Relaxed crystal structures

Cu8Be (I4/mmm), relaxed in r2SCAN:
{"group": "I4/mmm", "cell": {"a": 7.513, "c": 3.542}, "sites": [["Cu", "8h", 0.337, 0.337, 0], ["Cu", "8i", 0.3299, 0, 0], ["Be", "2a", 0, 0, 0]]}

Cu8Be (I4/mmm), relaxed in r2SCAN:
{"group": "I4/mmm", "cell": {"a": 2.547, "c": 30.593}, "sites": [["Be", "2a", 0, 0, 0], ["Cu", "4e", 0, 0, 0.4529], ["Cu", "4e", 0, 0, 0.1055], ["Cu", "4e", 0, 0, 0.3367], ["Cu", "4e", 0, 0, 0.2211]]}

MoNi3 (Pmmn), relaxed in PBEsol:
{"group": "Pmmn", "origin": 2, "cell": {"a": 4.179, "b": 4.963, "c": 4.408}, "sites": [["Mo", "2a", 0.25, 0.25, 0.1552], ["Ni", "2b", 0.25, 0.75, 0.1664], ["Ni", "4e", 0.25, -0.0013, 0.6601]]}

Ba2Pt3 (P-3m1), relaxed in r2SCAN:
{"group": "P-3m1", "cell": {"a": 4.599, "c": 9.43}, "sites": [["Ba", "2d", "1/3", "2/3", 0.7351], ["Pt", "1a", 0, 0, 0], ["Pt", "2d", "1/3", "2/3", 0.0417]]}
